Relaxed crystal structures

C6H5N3 (P21/c), relaxed in r2SCAN:
{"group": "P2_1/c", "cell": {"a": 11.426, "b": 3.864, "c": 14.363, "beta": 91.69}, "sites": [["C", "4e", 0.1743, 0.9767, 0.9784], ["C", "4e", 0.2979, 0.9856, 0.986], ["C", "4e", 0.1729, 0.7505, 0.8348], ["C", "4e", 0.2951, 0.7492, 0.8345], ["C", "4e", 0.3609, 0.8665, 0.9113], ["C", "4e", 0.234, 0.1927, 0.1118], ["N", "4e", 0.11, 0.8626, 0.9062], ["N", "4e", 0.1355, 0.1103, 0.0603], ["N", "4e", 0.3325, 0.1225, 0.0711], ["H", "4e", 0.0486, 0.1371, 0.0786], ["H", "4e", 0.2284, 0.3084, 0.18], ["H", "4e", 0.1225, 0.6556, 0.7749], ["H", "4e", 0.3385, 0.6535, 0.7736], ["H", "4e", 0.4559, 0.8646, 0.9124]]}

Ca3C3Br2 (Cmcm), relaxed in r2SCAN:
{"group": "Cmcm", "cell": {"a": 3.912, "b": 13.906, "c": 11.723}, "sites": [["Ca", "4c", 0, 0.1268, 0.25], ["Ca", "8f", 0, 0.3387, 0.0594], ["C", "4c", 0, 0.7424, 0.25], ["C", "8f", 0, 0.2665, 0.637], ["Br", "4a", 0, 0, 0], ["Br", "4c", 0, 0.4698, 0.25]]}
